Relaxed structures: amorphous Al56Mg29Sr15 oxynitride with 40% N

A learned potential made each cell by melting and quenching, and DFT then relaxed it at 0 K.

A cell of the glass, with its volume free (Al26Mg14N20O30Sr7), relaxed in r2SCAN+rVV10:
97
Lattice="10.6962 0 0 0 10.6962 0 0 0 10.6962" pbc="T T T"
Mg 10.341 10.439 0.029
Mg 6.649 4.739 0.113
Al 4.836 9.231 0.182
N 10.664 6.407 0.29
N 6.63 9.837 0.455
N 9.323 1.411 0.695
Mg 3.512 4.355 0.734
Al 7.964 2.611 0.882
N 3.681 10.456 0.89
O 8.423 4.394 1.001
Al 2.287 0.961 1.055
Mg 4.996 1.348 1.218
O 7.801 7.223 1.305
O 5.244 5.173 1.384
Al 9.544 7.383 1.358
O 10.072 9.057 1.389
N 3.218 2.482 1.539
N 4.872 8.056 1.714
Al 6.682 8.519 1.789
Mg 7.872 0.173 1.943
N 6.69 2.053 2.099
Mg 1.245 6.504 2.076
Al 10.288 1.592 2.259
O 0.295 3.211 2.328
N 1.06 0.462 2.356
N 2.576 5.128 2.444
Al 3.513 9.276 2.378
Al 2.005 3.454 2.572
Al 0.646 9.403 2.595
Mg 4.044 6.455 2.762
N 2.051 8.263 2.785
O 10.026 6.594 2.983
Sr 7.281 5.794 3.219
O 7.379 9.275 3.249
Sr 4.721 3.532 3.527
N 9.08 1.329 3.649
Al 7.38 2.022 3.8
O 3.654 10.346 3.93
Mg 2.091 0.944 4.013
O 10.373 9.243 4.128
Sr 10.154 4.121 4.21
O 2.295 2.851 4.281
O 5.122 5.88 4.298
O 7.44 3.684 4.54
Al 9.993 7.556 4.462
O 6.171 1.004 4.671
Al 9.721 0.103 4.848
O 8.405 7.375 5.127
Al 7.441 8.877 5.07
Al 5.002 10.353 5.099
O 0.658 0.671 5.323
N 5.639 8.613 5.515
Sr 2.157 8.889 5.499
O 0.452 7.027 5.656
Al 5.061 6.812 5.795
Al 2.446 3.328 5.982
Mg 6.201 4.07 6.1
N 8.487 10.231 6.144
O 1.094 4.434 6.26
N 4.221 3.555 6.391
Mg 6.814 0.839 6.501
Al 1.618 6.096 6.587
N 3.355 6.792 6.708
O 6.306 5.894 6.785
N 4.711 0.2 6.863
Al 0.811 0.844 7.068
O 2.296 1.874 7.113
Al 4.136 1.891 7.209
O 7.024 2.71 7.252
Sr 9.266 3.824 7.487
O 1.143 9.858 7.517
Mg 5.431 8.996 7.621
Sr 9.736 7.944 7.774
Al 8.942 0.24 7.876
N 10.092 1.618 7.909
O 1.185 6.639 8.266
Mg 4.337 4.459 8.386
Al 6.916 6.431 8.388
N 7.126 8.2 8.446
O 7.21 0.462 8.559
Al 3.09 7.045 8.557
Al 6.459 2.082 8.801
O 4.692 2.294 8.882
Sr 2.92 10.512 8.947
O 8.442 5.604 8.999
O 9.255 9.798 9.248
O 5.722 5.562 9.355
N 4.142 8.34 9.365
O 0.018 4.165 9.582
Al 7.483 9.554 9.562
Mg 10.641 2.208 9.825
N 3.012 5.5 9.758
Al 1.153 5.616 9.77
O 7.066 2.954 10.113
O 1.274 0.874 10.294
Al 9.44 5.142 10.436
Mg 4.669 6.624 10.67

A cell of the glass, with its volume free (Al27Mg14N21O31Sr8), relaxed in r2SCAN+rVV10:
101
Lattice="10.9258 0 0 0 10.9258 0 0 0 10.9258" pbc="T T T"
N 7.414 1.636 0.025
Al 2.241 5.077 0.035
N 9.756 3.372 0.096
O 6.015 10.003 0.062
O 5.91 3.921 0.228
O 2.713 10.916 0.16
N 9.046 10.136 0.358
N 0.769 8.476 0.451
Al 2.402 9.159 0.495
Al 2.754 1.71 0.689
Mg 7.787 3.594 0.938
Sr 7.058 7.959 0.894
Al 9.913 8.575 0.875
O 4.463 1.75 1.262
N 5.286 6.379 1.601
Mg 0.65 6.653 1.64
Mg 0.14 3.432 1.711
O 2.455 5.801 1.662
Mg 9.289 0.674 1.851
O 3.223 8.668 1.956
O 8.05 5.063 2.101
O 1.914 2.143 2.234
Al 3.737 6.976 2.287
Sr 3.987 3.865 2.418
N 9.827 7.682 2.517
Sr 4.798 10.494 2.469
O 10.85 5.161 3.002
Al 9.223 5.959 2.988
O 10.244 2.172 3.098
Mg 6.488 5.769 3.126
O 7.19 9.004 3.273
O 9.098 10.699 3.536
Al 1.073 1.745 3.691
O 6.343 0.885 3.939
Al 8.783 8.322 3.949
O 5.518 4.378 4.019
O 3.439 6.895 3.997
Sr 1.728 8.542 4.069
Al 7.474 10.493 4.149
O 8.103 6.635 4.252
N 0.99 0.109 4.439
Al 0.149 4.915 4.825
Al 10.022 2.647 4.927
N 0.989 3.188 4.962
N 3.97 10.354 4.979
Al 10.17 10.718 5
Sr 6.958 3.027 5.149
N 9.342 4.308 5.396
Al 5.46 0.314 5.463
N 9.542 9.037 5.618
Al 2.358 0.014 5.684
Sr 4.137 5.467 5.668
O 0.679 6.273 5.838
O 6.9 10.189 5.827
N 9.463 1.246 5.94
Mg 8.137 6.066 6.145
O 5.451 1.736 6.504
O 1.907 9.304 6.497
Mg 3.941 9.055 6.629
Al 1.727 2.906 6.675
O 6.311 5.338 6.768
Mg 0.262 8.183 6.839
Al 8.041 9.331 6.939
N 2.498 1.32 7.017
O 2.857 4.202 7.242
Mg 9.583 3.925 7.407
N 7.6 7.659 7.432
Mg 1.291 5.416 7.53
O 4.345 7.333 7.57
Al 9.119 1.029 7.704
Al 4.254 1.235 7.721
O 0.492 3.607 7.87
Al 6.041 6.788 7.856
O 4.334 10.404 7.988
O 8.45 2.595 8.305
O 9.121 5.468 8.416
Sr 6.441 3.785 8.55
O 1.527 7.051 8.521
N 8.176 10.487 8.493
O 10.752 8.968 8.679
Sr 1.702 10.564 8.677
Al 8.218 6.91 9.025
Al 3.275 7.123 9.032
Mg 3.359 3.613 9.108
N 10.37 1 9.228
N 4.659 2.049 9.301
Al 9.74 10.176 9.508
N 6.504 6.35 9.61
Mg 0.479 2.759 9.665
Al 0.286 7.549 9.822
N 3.672 5.548 9.908
Mg 4.506 10.201 9.864
Al 8.963 2.097 10.001
O 3.312 8.615 9.978
Mg 9.75 5.263 10.325
N 9.343 7.334 10.426
Al 7.465 10.766 10.388
O 0.649 5.799 10.671
N 2.101 3.228 10.758
Al 5.321 5.643 10.838
Al 5.577 2.16 10.868

A cell of the glass, with its volume free (Al29Mg14N21O33Sr7), relaxed in r2SCAN+rVV10:
104
Lattice="10.8523 0 0 0 10.8523 0 0 0 10.8523" pbc="T T T"
N 8.059 5.019 0.081
Sr 8.287 10.28 0.164
Al 6.46 4.139 0.314
Al 3.434 4.979 0.344
Al 8.247 6.9 0.307
Al 5.27 7.74 0.509
Al 2.682 8.195 0.965
Al 9.71 4.923 1.139
O 9.909 6.691 1.097
Sr 3.66 0.605 1.224
N 1.908 4.578 1.223
O 10.496 0.195 1.345
O 4.998 4.707 1.259
O 4.258 9.022 1.284
O 6.597 2.785 1.487
N 6.799 7.398 1.47
Mg 8.559 2.389 1.635
O 8.903 9.142 2.14
Mg 10.679 8.121 2.272
Sr 1.056 2.464 2.426
N 1.779 7.535 2.395
N 9.809 3.858 2.54
Al 1.71 5.73 2.536
Al 5.366 3.275 2.696
Mg 5.553 6.144 2.726
Al 7.347 8.629 2.848
Al 9.842 10.579 2.936
O 8.469 0.923 2.975
O 3.695 2.672 3
N 6.157 10.031 2.992
Al 4.501 9.316 3.194
Al 6.952 0.554 3.754
N 4.495 7.581 3.756
O 0.031 0.911 3.908
N 3.1 10.455 3.854
O 5.966 2 4.023
N 5.649 4.613 4.053
Al 2.706 7.464 4.108
N 10.681 9.221 4.097
Al 9.661 4.347 4.288
N 2.166 5.639 4.302
Mg 3.61 4.256 4.408
Al 1.226 10.486 4.375
O 7.88 8.183 4.533
Mg 4.095 1.398 4.632
Al 6.633 3.403 5.005
O 8.357 3.377 4.952
Al 9.643 7.95 5.003
Mg 9.349 1.581 5.139
N 9.961 6.086 5.058
O 7.544 0.444 5.446
N 0.25 3.569 5.426
Al 0.819 5.384 5.529
Sr 5.806 6.807 5.692
O 2.349 8.341 5.693
O 1.648 0.651 5.886
O 3.251 3.044 5.898
Al 1.614 2.437 5.984
Mg 3.186 10.196 6.142
Mg 7.733 9.484 6.192
O 4.822 0.489 6.462
O 6.262 2.922 6.677
Al 6.505 1.127 6.777
O 9.341 8.415 6.804
Mg 9.215 5.948 7.026
N 9.809 1.531 7.109
Al 1.847 7.496 7.132
Al 10.447 3.191 7.201
O 6.463 8.512 7.226
N 1.269 5.82 7.257
Mg 2.77 4.564 7.646
O 7.34 5.985 7.579
Mg 0.671 0.586 7.714
O 1.336 2.74 7.791
O 4.51 5.623 7.759
Mg 6.162 4.461 7.936
O 9.467 4.321 8.104
O 2.547 10.609 8.14
N 7.223 0.423 8.301
O 3.189 8.021 8.313
O 0.723 8.351 8.259
Al 7.216 7.51 8.458
Al 9.861 8.879 8.5
Al 8.96 1.026 8.627
Sr 3.664 1.948 8.641
Sr 5.153 9.923 8.607
Al 4.235 6.792 9.04
Al 2.047 9.245 9.074
N 10.264 10.553 9.246
O 5.898 3.577 9.609
O 2.968 4.206 9.617
O 5.77 7.62 9.602
N 8.655 7.894 9.573
Mg 6.599 1.752 9.803
Al 8.997 3.817 9.757
Sr 0.724 6.371 9.929
O 4.985 0.789 10.225
N 8.602 2.084 10.219
Mg 1.369 3.333 10.377
O 10.547 4.273 10.52
Al 0.581 0.01 10.75
O 1.647 1.471 10.784
N 3.643 6.801 10.82
N 1.714 9.356 10.817

A cell of the glass, with its volume free (Al27Mg14N21O30Sr7), relaxed in r2SCAN+rVV10:
99
Lattice="10.7487 0 0 0 10.7487 0 0 0 10.7487" pbc="T T T"
Al 10.226 0.336 0.041
O 8.267 4.402 0.075
Mg 3.173 5.689 0.065
O 10.732 2.145 0.226
Al 7.05 0.374 0.479
Al 6.048 3.415 0.758
O 10.338 6.1 0.776
O 7.238 2.098 0.895
Mg 9.013 2.897 1.23
Al 8.648 5.696 1.248
Mg 5.696 6.835 1.227
N 7.812 7.44 1.206
Al 2.345 9.763 1.183
N 4.245 3.063 1.283
O 0.56 10.38 1.266
N 3.841 0.033 1.48
Sr 1.141 4.16 1.593
N 6.202 4.875 1.981
O 3.324 5.723 2.054
N 6.929 10.463 2.239
Al 4.466 4.421 2.518
Sr 10.544 8.025 2.491
O 9.372 1.402 2.563
Mg 3.476 1.656 2.564
Al 7.194 8.619 2.582
N 9.107 4.55 2.711
O 2.186 8.803 2.691
Al 5.104 10.179 2.665
Al 0.136 0.574 2.768
N 5.366 8.275 2.859
Mg 3.51 7.444 3.05
O 1.614 1.382 3.237
Al 7.781 1.005 3.273
Al 7.343 4.388 3.337
O 7.028 2.623 3.814
O 1.339 4.402 3.998
O 8.196 8.314 4.018
O 0.064 10.059 3.976
N 4.733 0.675 4.052
Al 10.327 4.767 4.185
Mg 2.079 10.278 4.155
N 4.199 3.791 4.272
O 10.394 6.53 4.354
Al 5.359 2.356 4.543
Al 2.836 4.971 4.769
O 3.216 6.723 4.826
O 8.075 0.386 4.943
Mg 8.554 6.559 4.947
O 7.142 5.131 4.951
Mg 9.34 9.619 5.169
Sr 6.041 7.841 5.372
Sr 1.229 2.408 5.568
N 9.816 3.891 5.672
Al 4.458 0.326 5.847
Mg 7.883 3.367 5.837
O 2.712 0.252 5.895
Al 6.949 0.441 6.258
N 5.832 1.966 6.345
Sr 0.522 7.344 6.399
O 2.662 4.899 6.607
Mg 3.439 6.798 6.734
O 8.524 7.441 6.653
N 5.621 9.94 6.732
O 10.453 9.522 6.77
Sr 5.082 4.302 6.986
O 5.235 6.672 7.278
Al 9.899 3.994 7.493
O 7.86 0.221 7.812
O 2.463 7.932 7.819
N 0.493 2.788 8.011
N 8.195 3.21 8.004
Sr 1.801 10.306 7.963
Mg 1.566 4.641 8.224
Al 8.795 6.662 8.153
Mg 9.49 1.599 8.252
N 10.379 5.65 8.293
Mg 9.4 9.652 8.376
Mg 6.411 1.923 8.531
Al 6.33 9.969 8.456
O 7.319 5.922 8.801
Al 5.853 6.975 8.884
O 10.642 0.274 9.113
O 6.922 8.444 9.118
Al 7.415 4.236 9.313
O 9.494 7.83 9.426
Al 3.013 7.915 9.533
Al 1.282 2.439 9.637
N 5.641 3.556 9.607
O 2.984 1.53 9.666
N 5.752 0.315 9.8
Al 0.042 6.544 9.899
N 2.285 4.027 10.015
N 4.563 6.97 10.138
Al 3.846 3.052 10.228
O 1.716 6.876 10.187
N 2.736 9.552 10.151
Al 3.997 0.131 10.404
Al 8.161 8.5 10.508
N 8.588 10.267 10.615

A cell of the glass, with its volume free (Al26Mg14N20O30Sr7), relaxed in r2SCAN+rVV10:
97
Lattice="10.7098 0 0 0 10.7098 0 0 0 10.7098" pbc="T T T"
O 7.221 0.447 0.143
N 9.599 2.067 0.202
O 0.624 8.286 0.246
O 8.545 8.462 0.199
Al 10.506 3.686 0.617
O 9.093 4.83 0.675
Al 7.111 9.493 0.658
Sr 3.54 0.679 0.809
Mg 2.816 3.741 0.94
O 4.565 4.861 0.999
Sr 4.746 7.375 1.05
Al 9.949 8.304 1.409
Mg 10.282 1.131 1.895
O 1.506 0.914 2.129
N 0.94 3.797 2.085
Mg 8.538 5.89 2.141
Sr 7.366 2.076 2.249
O 3.726 9.344 2.187
N 9.681 9.939 2.286
O 6.646 6.154 2.373
N 6.696 9.128 2.389
O 3.488 2.842 2.602
Al 5.317 5.019 2.623
N 10.214 7 2.691
Sr 1.781 5.966 2.949
Al 1.828 2.397 3.032
Al 5.137 9.773 3.144
Sr 1.457 9.515 3.165
O 5.524 0.795 3.301
O 9.482 2.218 3.401
Al 8.211 9.679 3.373
O 4.154 6.025 3.472
O 6.134 3.843 3.719
Mg 10.305 3.928 3.777
Mg 6.452 7.489 3.882
Mg 4.745 2.431 3.964
O 8.738 5.188 4.195
Al 9.558 6.806 4.372
O 8.322 8.114 4.456
N 1.513 2.071 4.826
N 5.195 9.006 4.841
Mg 10.019 1.046 4.851
Al 7.145 4.751 4.999
O 0.95 4.924 5.017
N 8.164 10.649 5.1
Mg 6.025 0.265 5.316
Mg 4.376 6.226 5.383
O 0.038 9.969 5.38
O 2.341 8.123 5.475
O 4.581 1.711 5.715
N 6.384 6.257 5.746
Al 9.15 9.146 5.711
O 10.328 7.431 5.869
Al 2.853 1.477 5.989
Al 1.233 3.446 6.059
Al 3.863 9.044 6.067
Mg 1.376 6.403 6.309
Al 1.335 9.336 6.338
O 7.339 3.688 6.419
Mg 6.443 8.355 6.499
N 2.766 10.47 6.632
O 3.113 5.773 6.759
N 10.488 3.363 7.117
O 2.535 2.799 7.226
O 6.074 10.352 7.226
Mg 7.93 0.042 7.317
Al 8.703 3.15 7.367
O 4.627 8.014 7.46
N 8.58 8.73 7.536
Mg 6.627 5.304 7.647
Al 10.189 7.803 7.672
N 0.921 9.01 8.127
Sr 5.119 1.631 8.154
Al 3.824 6.274 8.25
N 8.661 1.581 8.37
N 0.426 6.437 8.363
Al 2.123 10.48 8.424
Al 10.586 4.742 8.454
O 8.794 4.468 8.615
O 4.925 4.97 8.653
Al 2.183 2.713 9.034
N 1.195 1.109 9.123
Al 10.429 2.193 9.113
Al 4.453 8.761 9.111
Mg 7.629 7.926 9.268
O 3.656 10.294 9.295
O 7.1 6.157 9.443
Al 1.423 7.634 9.47
N 3.253 7.365 9.624
N 0.762 3.768 9.721
Sr 10.061 10.211 9.892
Al 7.931 1.872 10.077
N 3.674 2.774 10.06
Al 7.876 4.748 10.103
O 5.956 8.775 10.098
Al 5.045 3.994 10.167
N 6.752 3.289 10.307

A cell of the glass, with its volume free (Al26Mg14N20O30Sr7), relaxed in r2SCAN+rVV10:
97
Lattice="10.5669 0 0 0 10.5669 0 0 0 10.5669" pbc="T T T"
O 6.441 4.831 0.117
Al 1.976 6.141 0.052
Al 7.984 3.965 0.377
O 8.89 5.522 0.64
N 6.881 7.85 0.585
N 4.404 9.784 0.782
O 2.45 1.794 1.001
Al 2.903 8.716 1.003
Al 6.234 9.602 1.029
O 1.41 9.737 1.108
Mg 8.429 0.812 1.168
O 4.902 2.93 1.264
Mg 3.119 3.672 1.549
N 0.98 6.618 1.524
Mg 4.32 1.07 1.589
N 7.824 2.83 1.849
Sr 4.969 5.88 1.911
Al 1.4 0.736 1.995
Al 9.999 5.819 1.979
N 10.278 1.229 2.179
Al 7.548 7.867 2.344
N 7.54 9.746 2.415
O 10.355 4.196 2.528
O 3.24 7.804 2.545
Al 6.09 2.799 2.596
Al 9.421 2.693 2.809
O 8.984 6.961 2.917
Al 2.063 6.443 3.022
Sr 10.543 8.79 2.983
O 2.91 4.811 3.175
N 5.424 1.184 3.27
O 2.384 0.19 3.42
O 6.394 7.049 3.377
O 5.722 4.183 3.661
Mg 3.919 9.266 3.723
Al 6.699 0.003 3.869
Sr 7.779 5.088 4.365
O 9.225 3.007 4.54
N 1.161 6.78 4.564
Mg 4.242 1.486 4.827
Sr 0.89 4.127 4.814
Al 5.717 7.475 4.935
N 5.657 9.318 4.908
Mg 4.21 4.615 4.994
Al 1.762 10.465 5.068
O 4.163 6.644 5.152
O 0.098 9.878 5.239
N 7.652 0.674 5.365
O 2.819 9.086 5.456
Al 2.551 7.281 5.676
Al 8.492 2.247 5.909
O 6.778 6.589 6.013
Al 9.209 10.449 6.048
N 2.495 1.207 6.138
O 4.84 2.794 6.085
Sr 10.027 7.309 6.444
Al 6.597 9.887 6.402
O 2.719 4.208 6.498
O 7.658 3.656 6.703
O 8.271 9.121 6.753
O 10.154 4.886 6.865
N 9.797 1.339 7.106
Mg 3.544 10.026 7.11
Al 3.281 2.667 7.219
Al 6.011 3.007 7.417
N 2.187 7.013 7.432
Al 1.094 1.106 7.504
Al 6.503 6.083 7.63
Mg 1.386 5.064 7.693
N 5.469 9.837 7.923
Al 8.806 4.503 7.954
O 5.509 4.636 7.981
O 7.111 1.608 8.075
O 1.758 2.471 8.456
N 1.858 10.212 8.513
N 8.111 6.164 8.566
Al 8.809 1.686 8.707
N 4.539 2.12 8.684
Mg 3.797 6.106 8.726
Al 1.724 8.27 8.666
Al 5.799 0.773 8.946
O 5.59 6.994 8.873
O 10.489 8.251 9.145
Sr 8.055 9.054 9.098
N 8.867 3.356 9.409
O 0.771 5.433 9.491
Mg 4.711 8.631 9.515
Mg 2.901 1.22 9.618
Mg 9.806 6.495 9.752
O 9.363 0.483 9.889
Mg 4.893 3.759 9.984
N 2.857 7.719 10.032
Mg 0.389 9.988 10.008
Al 6.951 6.395 10.071
O 6.725 0.303 10.428
Sr 0.53 3.282 10.518
N 3.295 4.896 10.492
